Relaxed structures from a DFT study of CHCHC adsorbed on Rh(111) precovered with 7.9 O per nm²

They can include metastable forms and reference structures, such as a clean host or a free molecule. Learned potentials proposed many of the starting structures, and made any amorphous part.

A slab (C3H2O8Rh64), relaxed in rev-vdW-DF2 with the first 32 atoms held:
77
Lattice="10.7803 0 0 -5.3901 9.336 0 0 0 22.5" pbc="T T F"
Rh 0 1.556 6
Rh 2.695 1.556 6
Rh 5.39 1.556 6
Rh 8.085 1.556 6
Rh -1.347 3.89 6
Rh 1.347 3.89 6
Rh 4.043 3.89 6
Rh 6.738 3.89 6
Rh -2.695 6.224 6
Rh 0 6.224 6
Rh 2.695 6.224 6
Rh 5.39 6.224 6
Rh -4.043 8.558 6
Rh -1.348 8.558 6
Rh 1.348 8.558 6
Rh 4.043 8.558 6
Rh 1.347 0.778 8.2
Rh 4.043 0.778 8.2
Rh 6.738 0.778 8.2
Rh 9.433 0.778 8.2
Rh 0 3.112 8.2
Rh 2.695 3.112 8.2
Rh 5.39 3.112 8.2
Rh 8.085 3.112 8.2
Rh -1.347 5.446 8.2
Rh 1.347 5.446 8.2
Rh 4.043 5.446 8.2
Rh 6.738 5.446 8.2
Rh -2.695 7.78 8.2
Rh 0 7.78 8.2
Rh 2.695 7.78 8.2
Rh 5.39 7.78 8.2
Rh -0.007 4.672 10.339
Rh 0.01 0.016 10.372
Rh 2.684 0.003 10.356
Rh 5.388 0.008 10.352
Rh 1.341 2.341 10.401
Rh 4.059 2.346 10.399
Rh 6.747 2.333 10.39
Rh 9.419 2.342 10.387
Rh 2.681 4.666 10.351
Rh 5.388 4.668 10.352
Rh 8.088 4.659 10.362
Rh -4.037 6.996 10.386
Rh -1.357 6.991 10.367
Rh 1.347 7.01 10.401
Rh 4.045 7.006 10.393
Rh 2.7 9.328 10.366
Rh 4.016 3.918 12.545
Rh -1.324 8.585 12.515
Rh 0.001 1.582 12.621
Rh 8.014 1.592 12.639
Rh 2.671 1.668 12.616
Rh 6.746 3.861 12.578
Rh -2.696 6.243 12.623
Rh 2.687 6.311 12.641
Rh 1.323 8.584 12.589
Rh 4.035 8.559 12.639
Rh -1.375 3.885 12.711
Rh 1.318 3.949 12.663
Rh 5.398 6.219 12.731
Rh -0.023 6.339 12.682
Rh -4.006 8.597 12.698
Rh 5.312 1.644 12.77
O 9.399 0.8 13.835
C -2.564 9.323 13.796
O 6.682 0.725 13.892
O 0.029 3.091 13.887
O 6.772 5.334 13.854
O 3.983 5.382 13.859
O -1.364 5.528 13.873
O 1.351 5.551 13.864
O 5.406 7.851 13.897
C 4.055 1.955 14.338
C 3.065 1.028 14.742
H 4.243 2.816 14.994
H 2.414 1.2 15.608

A slab (C3H2O8Rh64), relaxed in rev-vdW-DF2 with the first 32 atoms held:
77
Lattice="10.7803 0 0 -5.3901 9.336 0 0 0 22.5" pbc="T T F"
Rh 0 1.556 6
Rh 2.695 1.556 6
Rh 5.39 1.556 6
Rh 8.085 1.556 6
Rh -1.347 3.89 6
Rh 1.347 3.89 6
Rh 4.043 3.89 6
Rh 6.738 3.89 6
Rh -2.695 6.224 6
Rh 0 6.224 6
Rh 2.695 6.224 6
Rh 5.39 6.224 6
Rh -4.043 8.558 6
Rh -1.348 8.558 6
Rh 1.348 8.558 6
Rh 4.043 8.558 6
Rh 1.347 0.778 8.2
Rh 4.043 0.778 8.2
Rh 6.738 0.778 8.2
Rh 9.433 0.778 8.2
Rh 0 3.112 8.2
Rh 2.695 3.112 8.2
Rh 5.39 3.112 8.2
Rh 8.085 3.112 8.2
Rh -1.347 5.446 8.2
Rh 1.347 5.446 8.2
Rh 4.043 5.446 8.2
Rh 6.738 5.446 8.2
Rh -2.695 7.78 8.2
Rh 0 7.78 8.2
Rh 2.695 7.78 8.2
Rh 5.39 7.78 8.2
Rh 5.391 0.027 10.349
Rh 4.037 7.016 10.339
Rh 0.01 0.013 10.368
Rh 2.706 0.008 10.383
Rh 8.077 0.01 10.359
Rh -1.344 2.347 10.359
Rh 1.333 2.329 10.377
Rh 4.038 2.34 10.371
Rh 6.743 2.332 10.358
Rh 0.001 4.676 10.409
Rh 2.687 4.658 10.385
Rh 5.393 4.662 10.38
Rh 8.086 4.663 10.402
Rh -1.354 7.005 10.363
Rh 1.346 6.99 10.372
Rh 6.744 6.984 10.402
Rh 5.329 6.26 12.537
Rh 1.336 8.58 12.542
Rh 3.982 8.56 12.509
Rh 5.396 1.562 12.565
Rh 6.711 3.91 12.644
Rh 2.692 6.277 12.561
Rh -4.139 8.529 12.603
Rh -1.306 8.569 12.602
Rh -0.033 1.505 12.661
Rh 2.674 1.536 12.687
Rh 8.047 1.474 12.678
Rh -1.373 3.914 12.743
Rh 1.338 3.929 12.655
Rh 0.054 6.268 12.682
Rh 4.026 3.925 12.77
Rh -2.82 6.276 12.763
C -2.672 9.281 13.795
O 9.408 0.606 13.891
O 5.414 3.02 13.871
O 0.033 3.086 13.861
O 2.637 3.098 13.905
O 8.016 3.074 13.855
O -1.36 5.537 13.878
O 4.007 5.644 13.89
O 0.098 7.867 13.894
C -3.712 7.21 14.338
C -3.435 8.537 14.744
H 6.427 6.604 14.99
H -3.931 9.008 15.601

A slab (C3H2O8Rh64), relaxed in rev-vdW-DF2 with the first 32 atoms held:
77
Lattice="10.7803 0 0 -5.3901 9.336 0 0 0 22.5" pbc="T T F"
Rh 0 1.556 6
Rh 2.695 1.556 6
Rh 5.39 1.556 6
Rh 8.085 1.556 6
Rh -1.347 3.89 6
Rh 1.347 3.89 6
Rh 4.043 3.89 6
Rh 6.738 3.89 6
Rh -2.695 6.224 6
Rh 0 6.224 6
Rh 2.695 6.224 6
Rh 5.39 6.224 6
Rh -4.043 8.558 6
Rh -1.348 8.558 6
Rh 1.348 8.558 6
Rh 4.043 8.558 6
Rh 1.347 0.778 8.2
Rh 4.043 0.778 8.2
Rh 6.738 0.778 8.2
Rh 9.433 0.778 8.2
Rh 0 3.112 8.2
Rh 2.695 3.112 8.2
Rh 5.39 3.112 8.2
Rh 8.085 3.112 8.2
Rh -1.347 5.446 8.2
Rh 1.347 5.446 8.2
Rh 4.043 5.446 8.2
Rh 6.738 5.446 8.2
Rh -2.695 7.78 8.2
Rh 0 7.78 8.2
Rh 2.695 7.78 8.2
Rh 5.39 7.78 8.2
Rh -1.347 2.34 10.341
Rh -0.001 0.007 10.403
Rh 2.701 0.009 10.373
Rh 5.401 0.016 10.365
Rh 8.072 0.013 10.384
Rh 1.339 2.325 10.375
Rh 4.037 2.333 10.37
Rh 6.744 2.326 10.359
Rh 0.003 4.673 10.403
Rh 2.695 4.67 10.395
Rh 5.394 4.659 10.374
Rh 8.085 4.662 10.39
Rh -1.361 6.993 10.352
Rh 1.35 6.994 10.365
Rh 4.043 7.018 10.351
Rh 6.726 6.994 10.376
Rh 5.412 1.535 12.572
Rh 6.746 3.921 12.626
Rh 1.332 3.96 12.642
Rh -0.03 6.235 12.595
Rh 5.382 6.228 12.553
Rh -2.762 6.257 12.641
Rh -4.135 8.516 12.609
Rh -1.319 8.534 12.553
Rh 4.026 8.582 12.618
Rh 2.673 1.51 12.689
Rh -0.013 1.596 12.668
Rh 8.072 1.567 12.712
Rh 4.045 3.874 12.728
Rh -1.376 4.016 12.676
Rh 2.678 6.214 12.65
Rh 1.299 8.599 12.655
O 5.439 3.017 13.85
O 2.672 7.792 13.843
C -2.658 9.243 13.784
O 9.468 0.753 13.887
O 2.632 3.087 13.88
O -0.008 3.214 13.865
O 8.074 3.203 13.881
O 4.11 5.536 13.869
O -0.062 7.711 13.892
C -3.492 7.071 14.334
C -3.343 8.42 14.732
H 6.706 6.418 15
H -3.846 8.834 15.615

A slab (C3H2O8Rh64), relaxed in rev-vdW-DF2 with the first 32 atoms held:
77
Lattice="10.7803 0 0 -5.3901 9.336 0 0 0 22.5" pbc="T T F"
Rh 0 1.556 6
Rh 2.695 1.556 6
Rh 5.39 1.556 6
Rh 8.085 1.556 6
Rh -1.347 3.89 6
Rh 1.347 3.89 6
Rh 4.043 3.89 6
Rh 6.738 3.89 6
Rh -2.695 6.224 6
Rh 0 6.224 6
Rh 2.695 6.224 6
Rh 5.39 6.224 6
Rh -4.043 8.558 6
Rh -1.348 8.558 6
Rh 1.348 8.558 6
Rh 4.043 8.558 6
Rh 1.347 0.778 8.2
Rh 4.043 0.778 8.2
Rh 6.738 0.778 8.2
Rh 9.433 0.778 8.2
Rh 0 3.112 8.2
Rh 2.695 3.112 8.2
Rh 5.39 3.112 8.2
Rh 8.085 3.112 8.2
Rh -1.347 5.446 8.2
Rh 1.347 5.446 8.2
Rh 4.043 5.446 8.2
Rh 6.738 5.446 8.2
Rh -2.695 7.78 8.2
Rh 0 7.78 8.2
Rh 2.695 7.78 8.2
Rh 5.39 7.78 8.2
Rh 2.685 4.68 10.346
Rh -4.043 7.009 10.343
Rh -1.365 6.983 10.339
Rh 5.395 0.001 10.378
Rh 10.77 0.016 10.385
Rh 1.349 2.329 10.362
Rh 4.068 2.339 10.398
Rh 6.736 2.339 10.386
Rh 9.419 2.318 10.361
Rh -2.687 4.659 10.365
Rh 0.004 4.661 10.389
Rh 5.395 4.671 10.391
Rh 1.353 7.006 10.368
Rh 4.046 6.999 10.376
Rh -2.696 9.328 10.372
Rh 2.696 9.335 10.407
Rh 4.005 3.962 12.528
Rh 8.06 1.537 12.645
Rh -0.019 1.591 12.574
Rh 2.681 1.644 12.595
Rh -2.708 6.197 12.584
Rh -0.095 6.222 12.551
Rh 2.684 6.204 12.632
Rh -1.375 8.528 12.571
Rh 4.049 8.62 12.649
Rh -1.303 3.918 12.653
Rh 6.678 3.909 12.659
Rh 1.339 3.956 12.659
Rh 5.405 6.255 12.656
Rh -4.056 8.616 12.673
Rh 5.292 1.648 12.783
Rh 1.275 8.525 12.787
C 2.731 0.017 13.79
O 8.085 3.132 13.829
O 6.701 0.84 13.904
O 0.04 3.056 13.891
O 2.739 4.657 13.919
O 6.773 5.483 13.879
O -0.132 7.655 13.898
O 2.741 7.748 13.872
O 5.39 7.839 13.892
C 4.032 1.925 14.355
C 3.018 1.029 14.753
H 4.221 2.787 15.007
H 2.371 1.223 15.617

A slab (C3H2O8Rh64), relaxed in rev-vdW-DF2 with the first 32 atoms held:
77
Lattice="10.7803 0 0 -5.3901 9.336 0 0 0 22.5" pbc="T T F"
Rh 0 1.556 6
Rh 2.695 1.556 6
Rh 5.39 1.556 6
Rh 8.085 1.556 6
Rh -1.347 3.89 6
Rh 1.347 3.89 6
Rh 4.043 3.89 6
Rh 6.738 3.89 6
Rh -2.695 6.224 6
Rh 0 6.224 6
Rh 2.695 6.224 6
Rh 5.39 6.224 6
Rh -4.043 8.558 6
Rh -1.348 8.558 6
Rh 1.348 8.558 6
Rh 4.043 8.558 6
Rh 1.347 0.778 8.2
Rh 4.043 0.778 8.2
Rh 6.738 0.778 8.2
Rh 9.433 0.778 8.2
Rh 0 3.112 8.2
Rh 2.695 3.112 8.2
Rh 5.39 3.112 8.2
Rh 8.085 3.112 8.2
Rh -1.347 5.446 8.2
Rh 1.347 5.446 8.2
Rh 4.043 5.446 8.2
Rh 6.738 5.446 8.2
Rh -2.695 7.78 8.2
Rh 0 7.78 8.2
Rh 2.695 7.78 8.2
Rh 5.39 7.78 8.2
Rh 5.388 4.66 10.336
Rh 0.013 0.006 10.367
Rh 2.702 0.001 10.356
Rh 5.39 0.013 10.352
Rh 1.345 2.341 10.39
Rh 4.061 2.345 10.411
Rh 6.75 2.336 10.398
Rh 9.424 2.335 10.376
Rh -0.004 4.679 10.354
Rh 2.681 4.668 10.353
Rh 8.089 4.658 10.364
Rh -4.037 6.999 10.387
Rh -1.359 6.991 10.372
Rh 1.348 7.01 10.406
Rh 4.046 7.003 10.389
Rh 2.684 9.326 10.366
Rh -0.006 1.528 12.603
Rh 8.067 1.598 12.637
Rh 2.664 1.667 12.605
Rh 1.318 3.897 12.629
Rh 6.726 3.887 12.597
Rh 4.019 3.957 12.558
Rh -2.751 6.236 12.628
Rh 2.727 6.32 12.644
Rh -4.051 8.571 12.597
Rh -1.352 8.594 12.573
Rh 4.053 8.56 12.571
Rh -1.389 3.851 12.677
Rh 5.391 6.289 12.665
Rh 1.338 8.619 12.686
Rh 5.291 1.695 12.801
Rh -0.027 6.275 12.773
O 1.425 5.456 13.843
C -2.708 9.326 13.78
O 9.451 0.69 13.857
O 6.726 0.886 13.895
O 0.022 3.053 13.862
O -1.442 5.439 13.862
O 4.047 5.45 13.865
O 6.7 5.394 13.863
O -0.042 7.903 13.904
C 3.986 1.92 14.352
C 2.968 1.014 14.736
H 4.155 2.785 15.009
H 2.304 1.219 15.586

A slab (O8Rh64), relaxed in rev-vdW-DF2 with the first 32 atoms held:
72
Lattice="10.7803 0 0 -5.3901 9.336 0 0 0 22.5" pbc="T T F"
Rh 0 1.556 6
Rh 2.695 1.556 6
Rh 5.39 1.556 6
Rh 8.085 1.556 6
Rh -1.347 3.89 6
Rh 1.347 3.89 6
Rh 4.043 3.89 6
Rh 6.738 3.89 6
Rh -2.695 6.224 6
Rh 0 6.224 6
Rh 2.695 6.224 6
Rh 5.39 6.224 6
Rh -4.043 8.558 6
Rh -1.348 8.558 6
Rh 1.348 8.558 6
Rh 4.043 8.558 6
Rh 1.347 0.778 8.2
Rh 4.043 0.778 8.2
Rh 6.738 0.778 8.2
Rh 9.433 0.778 8.2
Rh 0 3.112 8.2
Rh 2.695 3.112 8.2
Rh 5.39 3.112 8.2
Rh 8.085 3.112 8.2
Rh -1.347 5.446 8.2
Rh 1.347 5.446 8.2
Rh 4.043 5.446 8.2
Rh 6.738 5.446 8.2
Rh -2.695 7.78 8.2
Rh 0 7.78 8.2
Rh 2.695 7.78 8.2
Rh 5.39 7.78 8.2
Rh -1.347 2.337 10.344
Rh -1.349 6.998 10.338
Rh 2.702 0.007 10.368
Rh 5.397 0.005 10.38
Rh 8.073 0.007 10.393
Rh 10.768 0.012 10.382
Rh 1.343 2.327 10.363
Rh 4.041 2.336 10.359
Rh 6.745 2.325 10.366
Rh -2.69 4.661 10.388
Rh 0.008 4.675 10.395
Rh 2.701 4.668 10.393
Rh 5.396 4.66 10.379
Rh 1.354 6.993 10.366
Rh 4.046 7.016 10.358
Rh 6.729 6.999 10.357
Rh -2.757 6.259 12.521
Rh -4.005 8.546 12.516
Rh 2.679 1.485 12.587
Rh 5.401 1.525 12.585
Rh 6.752 3.928 12.638
Rh 1.339 3.956 12.638
Rh -0.053 6.256 12.589
Rh 5.446 6.284 12.579
Rh -1.397 8.589 12.569
Rh 4.074 8.568 12.639
Rh 8.085 1.549 12.704
Rh 0.021 1.556 12.682
Rh 4.065 3.88 12.727
Rh -1.349 3.993 12.663
Rh 2.689 6.213 12.652
Rh 1.272 8.602 12.657
O 2.649 2.994 13.824
O 4.159 5.558 13.846
O 2.66 7.795 13.825
O 9.484 0.74 13.888
O 5.443 3.008 13.851
O 0.013 3.195 13.857
O 8.09 3.196 13.865
O -0.152 7.764 13.864
